Relaxed surfaces of Sr2Ca2Al15 (R-3m)

Miller indices refer to the conventional cell with roughly a = 9.7 Å, c = 14.3 Å. A slab's termination, or an adsorbate's site, needn't be the most stable one. Unless it was free, the lattice is the bulk crystal's, which may come from another functional.

A (0001) slab with Al6Ca2 beyond the crystal's formula (36 Al, 6 Ca and 4 Sr atoms), relaxed in r2SCAN:
46
Lattice="9.8285 0 0 -4.9143 8.5117 0 0 0 25.0741" pbc="T T F"
Ca 0 0 6.656
Sr 0 5.674 8.126
Al 2.771 0.014 8.176
Al 7.058 0.014 8.176
Al 1.397 2.393 8.176
Al 8.431 2.393 8.176
Al 3.541 6.105 8.176
Al 6.288 6.105 8.176
Ca 4.914 2.837 8.384
Al 4.914 0.003 10.146
Al 2.46 4.254 10.146
Al 7.368 4.254 10.146
Ca 0 0 10.441
Al 2.702 1.56 10.362
Al 7.127 1.56 10.362
Al 0 3.118 10.353
Al 4.914 5.392 10.362
Al -2.214 6.953 10.353
Al 2.214 6.953 10.353
Al 2.782 0 12.537
Al 7.046 0 12.537
Al -1.391 2.409 12.537
Al 1.391 2.409 12.537
Sr 4.914 2.837 12.547
Sr 0 5.674 12.527
Al -3.523 6.102 12.537
Al 3.523 6.102 12.537
Ca 0 0 14.633
Al 2.7 1.559 14.721
Al 7.128 1.559 14.721
Al 0 3.119 14.712
Al 4.914 5.394 14.721
Al -2.213 6.952 14.712
Al 2.213 6.952 14.712
Al -2.454 4.258 14.928
Al 2.454 4.258 14.928
Al 0 8.508 14.928
Ca 0 5.674 16.69
Al -1.373 2.407 16.898
Al 1.373 2.407 16.898
Sr 4.914 2.837 16.948
Al -3.517 6.119 16.898
Al 3.517 6.119 16.898
Al -2.143 8.498 16.898
Al 2.143 8.498 16.898
Ca 0 0 18.419

A (0001) slab (45 Al, 6 Ca and 6 Sr atoms), relaxed in r2SCAN with the first 27 atoms held:
57
Lattice="9.8285 0 0 -4.9143 8.5117 0 0 0 29.2501" pbc="T T F"
Sr 4.914 2.837 12.096
Al -1.436 3.188 12.317
Al 1.436 3.188 12.317
Al -2.872 5.674 12.317
Al 2.872 5.674 12.317
Al -1.436 8.161 12.317
Al 1.436 8.161 12.317
Sr 0 0 12.537
Ca 0 5.674 13.753
Al 2.41 1.392 14.403
Al 7.418 1.392 14.403
Al 4.914 5.729 14.403
Al 4.914 0 14.625
Al -2.457 4.256 14.625
Al 2.457 4.256 14.625
Al 0 2.783 14.847
Al -2.504 7.12 14.847
Al 2.504 7.12 14.847
Ca 4.914 2.837 15.497
Sr 0 0 16.713
Al 3.478 0.35 16.933
Al 6.35 0.35 16.933
Al 2.043 2.837 16.933
Al 7.786 2.837 16.933
Al 3.478 5.324 16.933
Al 6.35 5.324 16.933
Sr 0 5.674 17.154
Al 8.109 2.558 8.021
Al 3.186 5.91 7.958
Al 1.829 8.506 7.981
Sr 4.825 2.893 8.066
Ca -4.836 8.489 8.51
Ca 0.007 5.66 8.672
Al 4.888 0.082 9.991
Al 0.064 2.75 10.017
Al 2.485 4.211 10.009
Al 7.283 4.234 9.988
Al -2.475 7.106 10.065
Al 4.916 5.698 10.227
Al 2.573 7.171 10.172
Al 2.446 1.402 10.354
Al 7.421 1.38 10.386
Al -2.507 7.132 18.865
Al 2.468 7.11 18.896
Al -0.001 2.814 19.023
Al 2.342 1.341 19.078
Al 7.389 1.405 19.185
Al 2.43 4.301 19.241
Al 4.851 5.762 19.233
Al -2.369 4.278 19.262
Al 0.026 8.43 19.259
Ca 4.907 2.852 20.578
Ca 9.75 0.023 20.74
Sr 0.089 5.619 21.184
Al -3.195 5.954 21.229
Al 3.085 0.005 21.269
Al 1.729 2.602 21.292

A (0001) slab with Al2Sr2 beyond the crystal's formula (32 Al, 4 Ca and 6 Sr atoms), relaxed in r2SCAN:
42
Lattice="9.8285 0 0 -4.9143 8.5117 0 0 0 25.0741" pbc="T T F"
Sr 8.901 0.535 7.494
Al 1.607 2.649 8.125
Al 3.424 5.796 8.125
Al 2.582 0.072 8.205
Sr -0.083 5.723 8.236
Al 6.143 6.24 8.205
Ca 4.828 2.887 8.564
Al 7.207 1.513 10.182
Al -0.109 2.977 10.161
Al 2.282 7.117 10.161
Al 4.853 0.04 10.386
Al 2.645 1.602 10.373
Al 2.408 4.284 10.369
Al 7.307 4.289 10.386
Al 4.849 5.42 10.373
Al -2.248 6.972 10.362
Ca -4.851 8.475 10.748
Al 7.03 0.016 12.495
Al 1.401 2.426 12.537
Al 8.415 2.416 12.495
Sr 0 5.674 12.479
Al 3.513 6.085 12.537
Sr 4.914 2.837 12.595
Al -3.501 6.096 12.579
Al -2.115 8.496 12.579
Ca 9.766 0.036 14.326
Al 7.162 1.54 14.712
Al 0.065 3.092 14.702
Al -2.392 4.223 14.688
Al 2.506 4.228 14.705
Al 2.269 6.91 14.702
Al 0.061 8.472 14.688
Al 2.633 1.395 14.913
Al 5.023 5.534 14.913
Al -2.293 6.998 14.893
Ca 0.086 5.625 16.51
Sr 4.998 2.789 16.838
Al -1.228 2.272 16.869
Al 1.49 2.716 16.949
Al 3.307 5.863 16.949
Al 2.332 8.44 16.869
Sr -3.987 7.976 17.58

A (0001) slab with Al4Sr2 beyond the crystal's formula (34 Al, 4 Ca and 6 Sr atoms), relaxed in r2SCAN:
44
Lattice="9.8285 0 0 -4.9143 8.5117 0 0 0 25.0741" pbc="T T F"
Sr 8.967 0.653 7.361
Al 5.809 0.077 8.116
Al 1.724 2.569 8.144
Al 3.556 5.921 8.146
Sr -0.087 5.529 8.207
Al -3.619 6.371 8.16
Al 2.92 0.059 8.254
Ca 4.902 3.016 8.468
Al 7.213 1.486 10.086
Al -0.027 2.912 10.149
Al 2.232 7.133 10.099
Al 2.479 4.343 10.287
Al 2.696 1.651 10.429
Al 7.389 4.178 10.44
Al 5.001 5.431 10.363
Al -2.222 6.882 10.403
Al -0.081 8.507 10.624
Ca -4.825 8.452 10.708
Al 8.426 2.394 12.438
Al 7.045 0.013 12.453
Sr 0.017 5.592 12.484
Al 3.528 6.116 12.472
Al 1.386 2.396 12.602
Sr 4.897 2.919 12.59
Al -3.512 6.117 12.636
Al -2.131 8.499 12.622
Ca 9.739 0.06 14.366
Al 4.995 0.005 14.45
Al -2.475 4.333 14.635
Al 2.218 6.861 14.646
Al 7.136 1.63 14.671
Al -0.087 3.081 14.711
Al 2.436 4.169 14.787
Al 4.941 5.6 14.925
Al 2.683 1.379 14.975
Al -2.298 7.026 14.988
Ca 0.012 5.495 16.606
Al 1.994 8.452 16.82
Al 8.533 2.141 16.914
Al 1.359 2.591 16.928
Sr 5.001 2.982 16.867
Al 3.19 5.943 16.93
Al -0.894 8.435 16.958
Sr -4.052 7.858 17.714

A (0001) slab with Sr2 beyond the crystal's formula (45 Al, 6 Ca and 8 Sr atoms), relaxed in r2SCAN:
59
Lattice="9.8285 0 0 -4.9143 8.5117 0 0 0 29.6908" pbc="T T F"
Sr 0.01 0.44 7.736
Al 1.896 3.207 8.092
Al 3.364 5.626 8.141
Al 6.197 5.791 8.144
Sr -0.126 5.762 8.248
Ca 4.961 2.84 8.656
Al 2.538 1.457 10.084
Al -0.025 2.957 10.111
Al 7.305 1.479 10.152
Al -2.379 7.116 10.158
Al 2.296 7.088 10.165
Al 7.337 4.278 10.419
Al 4.862 5.446 10.39
Al 4.886 0.055 10.534
Al 2.455 4.255 10.57
Ca 4.897 8.474 10.998
Sr -0.061 5.697 12.348
Al 2.832 0.03 12.523
Al 6.973 0.023 12.525
Al 1.422 2.447 12.515
Al 8.399 2.44 12.536
Al 3.431 6.037 12.562
Al 6.347 6.017 12.55
Sr 4.926 2.817 12.667
Ca -4.909 8.505 13.986
Al 2.501 4.227 14.633
Al 7.323 4.215 14.637
Al 4.909 0.063 14.676
Al 0 2.837 14.845
Al -2.457 7.093 14.845
Al 2.457 7.093 14.845
Al 4.92 5.611 15.015
Al 7.328 1.447 15.058
Al 2.506 1.46 15.054
Ca -0.005 5.682 15.705
Sr 4.903 2.858 17.024
Al 1.483 8.149 17.129
Al -1.433 8.169 17.14
Al -1.422 3.228 17.176
Al 1.43 3.235 17.155
Al -2.832 5.645 17.168
Al 2.856 5.651 17.166
Sr -4.853 8.489 17.343
Ca 0.017 5.712 18.693
Al 7.373 1.419 19.121
Al 4.942 5.619 19.157
Al 4.966 0.229 19.301
Al 2.492 1.396 19.272
Al 2.523 4.195 19.539
Al -2.535 7.071 19.533
Al 2.619 7.098 19.525
Al 0.025 2.718 19.579
Al 7.291 4.218 19.606
Ca 4.868 2.834 21.034
Sr -4.789 8.424 21.443
Al -1.283 8.395 21.546
Al 6.465 0.048 21.55
Al 7.933 2.468 21.599
Sr -0.01 5.235 21.955

A (0001) slab with Al12Ca2Sr4 beyond the crystal's formula (72 Al, 10 Ca and 12 Sr atoms), relaxed in r2SCAN:
94
Lattice="9.8285 0 0 0 17.0235 0 0 0 27.507" pbc="T T F"
Ca 0 16.732 7.372
Sr 4.914 14.666 8.342
Sr 0 5.073 8.444
Al 1.41 2.19 9.034
Al 8.418 2.19 9.034
Al 2.754 16.928 9.13
Al 7.074 16.928 9.13
Sr 4.914 2.836 9.238
Al 1.472 14.363 9.252
Al 8.356 14.363 9.252
Al 3.166 5.993 9.398
Al 6.662 5.993 9.398
Sr 0 11.268 9.431
Al 3.547 11.779 9.44
Al 6.282 11.779 9.44
Al 1.36 8.026 9.551
Al 8.469 8.026 9.551
Ca 4.914 8.664 9.708
Ca 0 16.923 10.514
Al 4.914 0.001 11.083
Al 2.504 4.147 11.193
Al 7.325 4.147 11.193
Al 0 2.835 11.27
Al 2.448 10 11.49
Al 7.381 10 11.49
Al 2.244 12.718 11.518
Al 7.585 12.718 11.518
Al 2.432 15.585 11.451
Al 7.396 15.585 11.451
Al 2.508 1.408 11.57
Al 7.32 1.408 11.57
Al 4.914 5.683 11.601
Al 2.75 7.323 11.691
Al 7.079 7.323 11.691
Al 0 8.843 11.725
Al 4.914 11.079 11.662
Al 0 14.152 11.743
Ca 0 5.828 11.985
Ca 4.914 14.061 12.052
Sr 4.914 2.793 13.504
Al 1.423 3.259 13.565
Al 8.405 3.259 13.565
Al 3.526 16.642 13.638
Al 6.302 16.642 13.638
Sr 0 11.373 13.684
Al 2.833 5.674 13.753
Al 6.996 5.674 13.753
Al 2.128 14.186 13.753
Al 7.701 14.186 13.753
Sr 0 17 13.823
Al 1.423 8.09 13.942
Al 8.405 8.09 13.942
Al 3.526 11.73 13.869
Al 6.302 11.73 13.869
Sr 4.914 8.556 14.003
Ca 0 5.521 15.522
Ca 4.914 14.311 15.455
Al 4.914 0.27 15.845
Al 0 2.506 15.782
Al 2.75 4.026 15.816
Al 7.079 4.026 15.816
Al 0 14.22 15.764
Al 4.914 5.666 15.906
Al 2.508 9.941 15.937
Al 7.32 9.941 15.937
Al 2.448 1.349 16.017
Al 7.381 1.349 16.017
Al 2.244 15.655 15.989
Al 7.585 15.655 15.989
Al 2.432 12.787 16.056
Al 7.396 12.787 16.056
Al 0 8.514 16.237
Al 2.504 7.202 16.314
Al 7.325 7.202 16.314
Al 4.914 11.348 16.424
Ca 0 11.449 16.993
Ca 4.914 2.685 17.799
Al 1.36 3.323 17.956
Al 8.469 3.323 17.956
Sr 0 0.081 18.076
Al 3.166 5.356 18.109
Al 6.662 5.356 18.109
Al 3.547 16.594 18.067
Al 6.282 16.594 18.067
Sr 4.914 8.513 18.269
Al 1.472 14.01 18.255
Al 8.356 14.01 18.255
Al 2.754 11.444 18.377
Al 7.074 11.444 18.377
Al 1.41 9.159 18.473
Al 8.418 9.159 18.473
Sr 0 6.276 19.063
Sr 4.914 13.707 19.165
Ca 0 11.641 20.135
